Relaxed surfaces of CdSAlAsSi3Ge3 (Cm)

Miller indices refer to the conventional cell with roughly a = 20.6 Å, b = 4.0 Å, c = 5.6 Å, beta = 105.8°. A slab's termination, or an adsorbate's site, needn't be the most stable one. Unless it was free, the lattice is the bulk crystal's, which may come from another functional.

A (100) slab (2 Al, 2 As, 2 Cd, 6 Ge, 2 S and 6 Si atoms), relaxed in r2SCAN with the first 8 atoms held:
20
Lattice="3.9457 0 0 0 5.6767 0 0 0 32.1774" pbc="T T F"
Si 1.973 2.856 13.027
Ge 0 4.215 13.006
Cd 0 0.079 15.047
S 1.973 1.823 15.038
Al 1.973 2.912 17.13
As 0 4.338 17.235
Ge 1.973 1.316 19.029
Si 0 5.623 19.223
As 1.973 1.669 7.065
Al 0 0.376 7.623
Ge 0 4.141 9.115
Si 1.973 2.772 9.19
Ge 1.973 1.304 11.146
Si 0 5.578 11.06
Si 1.973 2.718 20.993
Ge 0 4.12 21.121
Ge 1.973 1.314 22.941
Si 0 5.643 23.02
Cd 1.973 3.241 24.586
S 0 4.785 25.034

A (010) slab (6 Al, 6 As, 6 Cd, 18 Ge, 6 S and 18 Si atoms), relaxed in r2SCAN:
60
Lattice="5.6767 0 0 -0.0368 19.8809 0 0 0 24.2444" pbc="T T F"
As 4.276 2.365 6.898
Ge 3.987 13.826 6.887
Ge 4.158 17.736 6.921
Ge 3.973 6.128 7.012
S 4.764 9.831 7.15
Cd 5.482 0.063 7.448
Si 5.2 15.751 7.637
Si 5.302 4.234 7.727
Al 5.447 11.998 7.714
Si 5.392 7.868 7.878
Al 3.06 2.043 9.004
Si 2.949 17.801 8.963
S 1.92 19.849 9.026
Si 2.94 14.036 9.081
Ge 1.419 15.918 9.076
Ge 1.451 3.928 9.216
Si 2.864 5.872 9.23
Cd 3.069 9.886 9.155
As 1.644 12.034 9.216
Ge 1.548 7.862 9.334
As 4.45 2.128 11.041
Si 5.632 15.827 11.041
Ge 4.28 17.806 10.969
Cd 0.194 19.826 11.013
Ge 4.263 13.837 11.086
Si 0.055 4.11 11.196
Ge 4.225 6.022 11.226
S 4.75 9.873 11.205
Al 0.202 11.944 11.218
Si 0.118 7.878 11.286
Al 3.059 2.004 13.026
Si 2.875 14.05 13.049
Ge 1.368 15.962 13.019
Si 2.938 17.819 12.959
S 1.894 19.814 13.039
Ge 1.444 3.897 13.159
Si 2.812 5.886 13.203
Cd 3.051 9.886 13.231
As 1.593 12.068 13.204
Ge 1.46 7.866 13.276
Ge 4.368 17.802 14.911
As 4.5 2.093 15.028
Ge 4.271 13.868 15.028
Si 0.007 15.812 15.014
Cd 0.213 19.826 15.089
Si 0.12 4.096 15.164
Ge 4.276 5.978 15.169
S 4.777 9.909 15.218
Al 0.203 11.984 15.241
Si 0.129 7.86 15.281
Si 2.536 17.808 16.366
Al 2.627 2.058 16.53
Si 2.445 14.174 16.517
Si 2.38 5.81 16.607
Cd 2.625 10.003 16.797
S 1.907 19.771 17.094
Ge 1.116 16.068 17.232
Ge 1.338 7.796 17.324
As 1.42 12.306 17.347
Ge 1.167 3.886 17.357

A (001) slab (3 Al, 3 As, 3 Cd, 9 Ge, 3 S and 9 Si atoms), relaxed in r2SCAN with the first 13 atoms held:
30
Lattice="3.9457 0 0 1.9729 10.3327 0 0 0 29.9509" pbc="T T F"
Cd 3.946 0.016 11.735
Ge 3.946 6.18 11.839
Si 3.946 3.912 12.651
S 3.946 9.881 13.415
Al 3.946 7.571 13.893
Ge 1.973 3.407 13.954
Si 1.973 1.201 14.958
As 1.973 7.081 15.236
Si 1.973 4.818 15.929
Ge 3.946 0.85 16.271
Cd 1.973 8.8 17.196
Ge 3.946 4.631 17.3
Si 3.946 2.363 18.112
S 1.973 0.979 7.831
Si 3.946 6.262 7.943
Ge 1.973 4.885 8.371
Al 3.946 9.176 8.616
Si 1.973 2.545 9.375
As 1.973 8.605 9.844
Si 1.973 6.318 10.445
Ge 3.946 2.401 10.755
S 3.945 8.244 18.938
Ge 1.973 1.89 19.348
Al 3.945 5.893 19.475
Si 3.945 10.022 20.34
As 1.972 5.355 20.887
Si 1.973 2.966 21.497
Ge 1.973 10.177 21.732
Cd 1.971 7.626 22.236
Ge 3.946 2.233 22.804

A (71-2) slab (6 Al, 6 As, 6 Cd, 18 Ge, 6 S and 18 Si atoms), relaxed in r2SCAN with the first 20 atoms held:
60
Lattice="9.7211 0 0 3.1365 11.4963 0 0 0 24.7093" pbc="T T F"
Ge 2.532 0.045 11.22
Ge 9.046 2.168 11.204
Ge 8.955 9.136 11.199
Si 3.255 11.417 11.175
Si 6.651 2.161 11.257
Cd 3.428 4.461 11.319
Si 6.553 9.284 11.331
Al 9.887 6.844 11.366
As 2.6 6.932 11.423
S 6.048 4.322 11.542
Si 3.448 1.003 13.249
Ge 5.843 1.01 13.197
Ge 5.752 7.979 13.191
Si 9.773 10.26 13.167
Ge 12.187 10.384 13.213
Cd 9.946 3.304 13.311
Si 3.35 8.127 13.323
Al 6.684 5.686 13.358
As 9.118 5.774 13.415
S 2.845 3.164 13.535
Ge 5.823 4.641 6.737
Ge 2.528 0.229 6.941
Ge 9.044 2.515 7.1
As 9.066 9.549 7.138
S 2.811 6.655 7.575
Si 6.704 2.673 7.723
Al 6.69 9.631 7.744
Si 0.317 0.41 7.814
Si 3.711 4.674 7.835
Cd 9.98 7.265 7.829
Si 3.267 1.031 9.125
Ge 2.488 3.274 9.225
Si 9.826 3.305 9.245
Cd 6.575 5.49 9.191
Ge 12.116 10.277 9.178
Ge 5.686 1.185 9.257
Si 9.714 10.413 9.271
Al 3.413 8.024 9.366
As 5.85 8.047 9.4
S 9.215 5.488 9.535
Ge 2.503 6.786 15.188
Si 6.524 9.081 15.2
Ge 8.944 9.18 15.17
Ge 5.785 11.349 15.196
Si 3.393 11.363 15.268
Cd 6.753 2.097 15.36
As 5.878 4.572 15.424
Si 9.819 6.948 15.366
S 9.363 2.04 15.545
Al 3.419 4.48 15.499
Si 3.637 8.288 16.62
Si 6.902 6.186 16.741
Si 10.165 10.501 16.736
Al 10.276 3.734 16.88
Cd 3.611 1.318 17.054
Ge 9.142 5.898 17.447
Ge 5.897 8.252 17.443
Ge 12.469 10.383 17.417
S 6.183 0.731 17.576
As 2.793 3.675 17.706
